Relaxed surfaces of CdMg2Se3 (P-3m1)

Miller indices refer to the conventional cell with roughly a = 3.9 Å, c = 9.6 Å. A slab's termination, or an adsorbate's site, needn't be the most stable one. Unless it was free, the lattice is the bulk crystal's, which may come from another functional.

A (10-12) slab (5 Cd, 10 Mg and 15 Se atoms), relaxed in r2SCAN:
30
Lattice="3.9246 0 0 0 11.7764 0 0 0 25.5796" pbc="T T F"
Se 1.962 5.834 7.101
Se 1.962 1.952 7.194
Se 1.962 9.89 7.178
Cd 0 7.873 7.337
Mg 0 0.034 7.436
Mg 0 3.876 7.402
Cd 1.962 5.898 9.914
Mg 1.962 1.934 9.961
Se 0 3.849 10.006
Mg 1.962 9.84 9.951
Se 0 -0.001 10.055
Se 0 7.935 10.073
Se 1.962 1.896 12.771
Cd 0 3.929 12.79
Se 1.962 5.962 12.809
Mg 0 7.892 12.796
Se 1.962 9.817 12.79
Mg 0 11.742 12.784
Se 0 7.859 15.525
Se 0 11.699 15.507
Se 0 4.009 15.573
Mg 1.962 5.924 15.618
Mg 1.962 9.795 15.629
Cd 1.962 1.96 15.665
Mg 0 7.824 18.144
Mg 0 3.982 18.178
Cd 0 11.762 18.243
Se 1.962 5.906 18.386
Se 1.962 9.745 18.402
Se 1.962 2.024 18.479

A (10-11) slab (10 Cd, 20 Mg and 30 Se atoms), relaxed in r2SCAN with the first 30 atoms held:
60
Lattice="7.8492 0 0 1.9623 10.1995 0 0 0 30.4027" pbc="T T F"
Se 3.925 5.966 11.406
Se 7.849 5.966 11.406
Mg 1.962 4.125 11.957
Mg 5.887 4.125 11.957
Se 3.925 2.268 12.503
Se 7.849 2.268 12.503
Mg 1.962 0.412 13.048
Mg 5.887 0.412 13.048
Se 1.962 8.77 13.599
Se 5.887 8.77 13.599
Cd 3.925 6.802 14.105
Cd 7.849 6.802 14.105
Se 1.962 4.833 14.611
Se 5.887 4.833 14.611
Mg 3.925 2.992 15.162
Mg 7.849 2.992 15.162
Se 1.962 1.136 15.707
Se 5.887 1.136 15.707
Mg 1.962 9.478 16.253
Mg 5.887 9.478 16.253
Se 3.925 7.638 16.804
Se 7.849 7.638 16.804
Cd 1.962 5.669 17.309
Cd 5.887 5.669 17.309
Se 3.925 3.7 17.815
Se 7.849 3.7 17.815
Mg 1.962 1.86 18.366
Mg 5.887 1.86 18.366
Se 0 0.003 18.912
Se 3.925 0.003 18.912
Se 7.817 0.433 6.986
Cd 3.702 8.912 7.74
Cd 8.026 8.883 7.735
Se 5.848 7.406 7.925
Se 1.931 6.75 8.139
Mg 3.841 5.118 8.947
Mg 7.974 5.042 8.992
Se 5.874 3.459 9.197
Se 2.01 3.23 9.28
Mg 7.838 1.428 9.481
Mg 3.945 1.592 10.031
Se 3.925 9.89 10.397
Se 7.823 9.953 10.367
Cd 5.88 7.925 10.718
Cd 1.966 7.899 10.815
Mg 3.922 8.386 19.44
Mg 7.868 8.3 19.583
Se 1.999 6.504 20.039
Se 5.943 6.426 20.081
Cd 7.865 4.481 20.393
Se 5.881 2.552 21.128
Se 1.906 2.682 21.081
Cd 3.909 4.558 21.274
Mg 3.937 0.84 21.357
Mg 7.81 0.802 21.411
Se 3.956 9.435 22.089
Se 7.877 8.975 22.283
Mg 2.256 7.505 22.44
Mg 5.64 7.501 22.451
Se 3.943 5.905 23.531

A (10-13) slab (10 Cd, 20 Mg and 30 Se atoms), relaxed in r2SCAN with the first 22 atoms held:
60
Lattice="7.8492 0 0 1.9623 14.0158 0 0 0 26.0399" pbc="T T F"
Se 1.962 4.616 10.953
Se 5.887 4.616 10.953
Cd 3.925 6.598 11.404
Cd 7.849 6.598 11.404
Se 1.962 8.58 11.854
Se 5.887 8.58 11.854
Mg 3.925 10.469 12.206
Mg 7.849 10.469 12.206
Se 1.962 12.37 12.57
Se 5.887 12.37 12.57
Mg 1.962 0.254 12.934
Mg 5.887 0.254 12.934
Se 3.925 2.143 13.285
Se 7.849 2.143 13.285
Cd 1.962 4.125 13.736
Cd 5.887 4.125 13.736
Se 3.925 6.107 14.186
Se 7.849 6.107 14.186
Mg 1.962 7.996 14.538
Mg 5.887 7.996 14.538
Se 3.925 9.897 14.902
Se 7.849 9.897 14.902
Se 1.96 13.955 6.907
Mg 1.686 1.654 7.729
Mg 6.163 1.657 7.736
Se 3.922 3.112 7.798
Se 7.851 3.651 7.889
Mg 2.001 5.294 8.452
Mg 5.86 5.299 8.456
Se 3.932 7.066 8.529
Se 7.866 7.264 8.571
Cd 5.915 9.116 9.133
Cd 1.939 9.121 9.17
Mg 1.951 12.951 9.301
Se 3.936 10.979 9.412
Se 7.824 11.104 9.466
Mg 5.883 12.818 10.038
Se 1.975 0.74 10.195
Se 5.891 0.79 10.214
Mg 3.925 2.64 10.577
Mg 7.844 2.758 10.594
Mg 1.957 11.89 15.295
Mg 5.893 11.75 15.372
Se 7.816 13.715 15.637
Se 3.923 13.772 15.663
Cd 7.859 1.715 15.957
Cd 3.927 1.669 16.629
Se 5.946 3.575 16.562
Se 1.96 3.683 16.598
Mg 3.94 5.489 16.698
Mg 7.852 5.511 16.726
Se 5.875 7.258 17.272
Se 1.957 7.465 17.312
Mg 3.964 9.166 17.396
Mg 7.797 9.16 17.393
Se 5.885 10.828 18.039
Se 1.966 11.4 18.124
Cd 4.111 12.931 18.329
Cd 7.663 12.93 18.313
Se 3.927 0.645 19.135

A (21-32) slab (9 Cd, 18 Mg and 27 Se atoms), relaxed in r2SCAN:
54
Lattice="10.3835 0 0 -2.9667 9.9538 0 0 0 24.3526" pbc="T T F"
Se 0.653 0.931 7.147
Se 2.18 7.469 7.136
Se 6.59 4.223 7.196
Cd -0.071 9.162 7.407
Mg 8.71 2.57 7.545
Mg 4.372 5.767 7.521
Se -1.443 7.139 8.395
Se 7.322 0.707 8.467
Se 2.932 3.95 8.501
Cd 6.733 9.077 8.515
Mg 5.285 2.488 8.648
Mg 0.88 5.76 8.643
Cd 2.909 8.561 9.549
Se 3.735 0.495 9.612
Mg 1.44 1.955 9.554
Se -0.687 3.698 9.632
Mg 7.394 5.244 9.581
Se 5.303 7.005 9.561
Cd -0.801 8.214 10.83
Mg 8.098 1.614 10.884
Mg 3.648 4.866 10.938
Se -0.007 0.083 11.039
Se 5.947 3.361 11.046
Se 1.529 6.579 11.066
Mg 4.443 1.365 12.169
Se 2.225 2.987 12.176
Mg 0.007 4.61 12.184
Se 8.178 6.226 12.173
Cd 5.933 7.964 12.176
Se 3.689 9.703 12.179
Se 8.887 2.614 13.307
Se 4.457 5.891 13.313
Se -0.046 9.35 13.287
Mg 0.802 1.109 13.414
Mg 6.735 4.361 13.469
Cd 2.284 7.715 13.523
Se 5.137 2.277 14.72
Se 0.715 5.48 14.741
Mg 7.439 0.731 14.772
Mg 3.01 4.02 14.799
Cd -1.426 7.368 14.803
Se 6.564 8.924 14.792
Mg 3.57 0.215 15.71
Mg -0.835 3.486 15.704
Cd 5.133 6.851 15.838
Se 1.519 2.025 15.852
Se 7.512 5.268 15.886
Se 2.926 8.789 15.958
Mg 0.078 0.208 16.832
Mg 6.124 3.405 16.807
Cd 1.554 6.766 16.946
Se 8.243 1.751 17.157
Se 3.797 5.044 17.205
Se -0.696 8.46 17.216
